Relaxed surfaces of ZnCdSb4 (F222)

Miller indices refer to the conventional cell with roughly a = 11.7 Å, b = 12.3 Å, c = 5.0 Å. A slab's termination, or an adsorbate's site, needn't be the most stable one. Unless it was free, the lattice is the bulk crystal's, which may come from another functional.

A (100) slab (6 Cd, 24 Sb and 6 Zn atoms), relaxed in r2SCAN+rVV10 with the first 22 atoms held:
36
Lattice="6.5514 0 0 -2.9144 9.06 0 0 0 32.1034" pbc="T T F"
Sb 5.641 1.085 11.447
Sb 2.729 3.445 11.447
Sb 0.908 5.615 11.447
Sb -2.004 7.975 11.447
Zn 0.909 2.265 13.098
Zn 2.728 6.795 13.098
Sb 1.407 0.154 14.748
Sb 0.411 4.376 14.748
Sb 3.226 4.684 14.748
Sb 2.23 8.906 14.748
Cd 4.185 2.265 16.052
Cd -0.548 6.795 16.052
Sb 1.819 1.18 17.355
Sb -0.001 3.35 17.355
Sb 3.638 5.71 17.355
Sb 1.818 7.88 17.355
Zn 0 0 19.006
Zn 1.819 4.53 19.006
Sb -0.498 2.111 20.656
Sb 2.317 2.419 20.656
Sb 1.32 6.641 20.656
Sb 4.135 6.949 20.656
Sb -0.38 2.319 8.835
Sb 2.418 2.455 8.802
Sb 1.364 6.515 8.771
Sb 4.254 6.761 8.804
Zn 2.716 8.875 8.833
Cd 0.213 9.059 9.99
Cd 5.079 4.516 10.419
Cd 4.971 4.418 21.804
Cd 3.445 0.023 21.938
Sb -1.938 8.186 23.249
Sb 5.611 1.178 23.313
Sb 2.571 3.383 23.342
Sb 0.674 5.562 23.27
Zn 3.254 6.019 23.366

A (110) slab (8 Cd, 32 Sb and 8 Zn atoms), relaxed in r2SCAN+rVV10:
48
Lattice="8.4774 0 0 0 9.7628 0 0 0 31.3278" pbc="T T F"
Cd 2.686 0.821 7.25
Sb 1.898 3.42 7.39
Sb 2.339 7.707 7.41
Zn 0.599 9.273 8.798
Sb 0.173 6.64 9.067
Sb 0.185 2.041 9.221
Sb 3.915 4.292 9.189
Sb 4.004 8.993 9.376
Sb 2.087 5.616 10.947
Sb 2.117 0.73 11.036
Zn 4.215 2.537 11.157
Cd 8.408 8.541 11.449
Zn 4.085 7.35 11.511
Cd 0.034 3.76 11.646
Sb 6.175 0.695 11.736
Sb 6.16 5.571 11.717
Sb 4.357 4.203 13.426
Sb 4.369 9.174 13.493
Sb 7.963 1.785 13.63
Sb 7.961 6.687 13.598
Sb 6.173 3.162 15.339
Sb 6.179 8.023 15.35
Zn 8.24 4.898 15.644
Cd 3.965 6.115 15.562
Zn 8.229 0.016 15.684
Cd 4.026 1.233 15.765
Sb 1.812 3.142 15.978
Sb 1.818 8.043 15.989
Sb 0.03 1.806 17.73
Sb 0.028 6.666 17.697
Sb 3.622 4.292 17.835
Sb 3.634 9.084 17.901
Sb 1.831 0.689 19.611
Sb 1.816 5.577 19.592
Cd 7.957 8.641 19.682
Zn 3.906 2.469 19.817
Cd 8.06 3.66 19.879
Zn 3.776 7.419 20.17
Sb 5.874 5.611 20.292
Sb 5.904 0.734 20.381
Sb 3.987 4.111 21.951
Sb 7.806 6.922 22.107
Sb 4.076 9.173 22.139
Sb 7.818 1.759 22.261
Zn 7.392 4.391 22.53
Sb 5.652 2.826 23.918
Sb 6.093 8.302 23.937
Cd 5.305 5.702 24.078

A (100) slab (6 Cd, 24 Sb and 6 Zn atoms), relaxed in r2SCAN+rVV10 with the first 18 atoms held:
36
Lattice="6.5514 0 0 -2.9144 9.06 0 0 0 30.4531" pbc="T T F"
Zn 0.909 2.265 11.447
Zn 2.728 6.795 11.447
Sb 1.407 0.154 13.098
Sb 0.411 4.376 13.098
Sb 3.226 4.684 13.098
Sb 2.23 8.906 13.098
Cd 4.185 2.265 14.401
Cd -0.548 6.795 14.401
Sb 1.819 1.18 15.705
Sb -0.001 3.35 15.705
Sb 3.638 5.71 15.705
Sb 1.818 7.88 15.705
Zn 0 0 17.355
Zn 1.819 4.53 17.355
Sb -0.498 2.111 19.006
Sb 2.317 2.419 19.006
Sb 1.32 6.641 19.006
Sb 4.135 6.949 19.006
Sb -0.474 2.098 7.239
Sb 2.3 2.43 7.238
Sb 1.337 6.63 7.238
Sb 4.111 6.962 7.239
Cd 3.276 0 8.413
Cd -1.457 4.53 8.405
Sb 5.639 1.125 9.853
Sb 2.732 3.406 9.854
Sb 0.905 5.654 9.854
Sb -2.002 7.935 9.853
Cd 3.276 0 19.867
Cd -1.457 4.53 20.066
Zn 1.317 1.359 21.749
Sb 2.862 3.473 21.692
Sb 0.775 5.587 21.692
Zn 2.32 7.701 21.749
Sb 5.229 1.319 21.752
Sb -1.592 7.741 21.752

A (311) slab (5 Cd, 20 Sb and 5 Zn atoms), relaxed in r2SCAN+rVV10 with the first 10 atoms held:
30
Lattice="6.5514 0 0 -2.7278 9.0041 0 0 0 27.9642" pbc="T T F"
Sb 2.416 6.327 11.456
Sb 0.001 1.445 11.585
Cd -0.361 8.775 11.858
Sb 2.914 3.227 13.134
Zn 2.914 6.837 14.087
Sb 6.14 0.509 14.226
Sb 3.326 0.742 14.429
Sb 4.734 4.863 14.558
Cd 0.548 3.19 14.83
Sb 1.095 6.645 16.107
Sb 3.787 5.28 7.069
Sb 4.235 2.816 8.395
Sb -0.939 6.87 8.505
Zn 0.511 0.103 8.841
Sb 0.477 2.725 8.782
Cd 1.613 5.446 8.808
Sb 1.969 8.795 10.151
Zn 4.624 3.437 10.986
Sb -1.313 6.093 11.211
Zn 3.818 1.207 17.119
Sb 4.306 3.9 17.189
Sb 1.457 4.147 17.393
Sb 2.963 8.254 17.516
Cd -1.193 6.55 17.905
Sb 2.182 1.014 19.259
Cd 6.012 1.657 19.725
Zn 2.951 4.848 19.667
Sb 2.54 7.4 20.218
Sb -0.279 7.449 20.399
Sb 3.735 2.68 20.942

A (131) slab (5 Cd, 20 Sb and 5 Zn atoms), relaxed in r2SCAN+rVV10 with the first 9 atoms held:
30
Lattice="6.3921 0 0 2.7958 9.0973 0 0 0 28.0434" pbc="T T F"
Sb 5.122 5.825 11.808
Zn 5.46 2.385 13.22
Sb 1.27 3.97 13.475
Sb 5.544 8.98 13.79
Sb 9.104 8.96 13.808
Cd 3.196 6.095 13.974
Sb 3.258 2.469 14.823
Zn 6.392 8.126 16.235
Sb 5.799 0.614 16.49
Sb 2.324 1.444 6.927
Sb 6.555 6.479 7.707
Sb 3.745 6.577 7.703
Zn 0.304 0.265 8.083
Cd 3.1 3.863 8.099
Sb 4.092 0.037 8.641
Zn 7.255 5.696 10.121
Sb 3.138 7.289 10.415
Sb 1.809 3.173 10.83
Sb 4.66 3.219 10.774
Cd 2.295 0.312 10.88
Sb 3.687 5.693 16.777
Sb 7.249 5.596 16.874
Cd 1.508 2.734 17.11
Sb 4.216 8.235 17.898
Zn 4.366 4.777 19.211
Sb 5.49 2.288 19.284
Cd 7.992 8.596 19.404
Sb 6.777 6.131 19.632
Sb 1.817 2.149 19.94
Sb 2.421 4.718 20.97

A (100) slab (12 Cd, 48 Sb and 12 Zn atoms), relaxed in r2SCAN+rVV10:
72
Lattice="9.7628 0 0 4.8814 12.1596 0 0 0 32.1034" pbc="T T F"
Sb 1.734 1.513 8.612
Sb 8.028 10.674 8.61
Sb 6.847 1.341 8.743
Sb 12.679 10.843 8.745
Zn 4.307 0.905 8.799
Sb 10.503 4.879 8.832
Sb 9.022 7.31 8.832
Zn 5.455 11.282 8.797
Sb 5.592 4.883 8.855
Sb 4.167 7.302 8.855
Cd 8.591 3.279 10.155
Cd 10.934 8.907 10.158
Cd 3.745 3.334 10.324
Cd 6.015 8.852 10.32
Sb 0.711 1.298 11.315
Sb 9.049 10.889 11.314
Sb 5.606 1.264 11.378
Sb 13.921 10.922 11.379
Sb 6.618 4.868 11.503
Sb 11.443 4.873 11.504
Sb 3.146 7.317 11.505
Sb 8.079 7.314 11.503
Zn 2.445 0.021 12.954
Zn 7.318 0.005 13.073
Zn 4.886 6.095 13.169
Zn 9.757 6.091 13.22
Sb 4.209 1.257 14.646
Sb 5.564 10.933 14.641
Sb 9.115 1.275 14.653
Sb 10.399 10.904 14.657
Sb 3.118 4.848 14.824
Sb 7.979 4.845 14.837
Sb 6.649 7.34 14.831
Sb 11.541 7.336 14.831
Cd 6.045 3.052 16.044
Cd 10.966 3.052 16.044
Cd 3.698 9.16 16.003
Cd 8.579 9.104 16.084
Sb 7.979 1.259 17.25
Sb 3.118 1.256 17.263
Sb 6.659 10.928 17.256
Sb 11.531 10.924 17.256
Sb 4.209 4.847 17.441
Sb 9.115 4.829 17.435
Sb 10.446 7.331 17.446
Sb 5.518 7.36 17.43
Zn 4.886 0.01 18.919
Zn 9.757 0.014 18.867
Zn 7.318 6.099 19.014
Zn 2.445 6.084 19.133
Sb 1.68 1.231 20.583
Sb 6.618 1.236 20.585
Sb 8.028 10.946 20.583
Sb 12.96 10.95 20.584
Sb 5.606 4.841 20.709
Sb 9.039 7.342 20.708
Sb 10.474 4.806 20.772
Sb 4.168 7.375 20.774
Cd 3.745 2.77 21.763
Cd 10.897 9.412 21.767
Cd 8.591 2.825 21.932
Cd 6.053 9.357 21.929
Sb 5.592 1.221 23.232
Sb 9.049 10.962 23.232
Sb 0.741 1.225 23.255
Sb 6.847 4.763 23.344
Zn 4.307 5.2 23.289
Zn 10.336 6.982 23.29
Sb 7.798 7.42 23.342
Sb 13.903 10.954 23.255
Sb 11.496 4.591 23.476
Sb 3.146 7.59 23.477
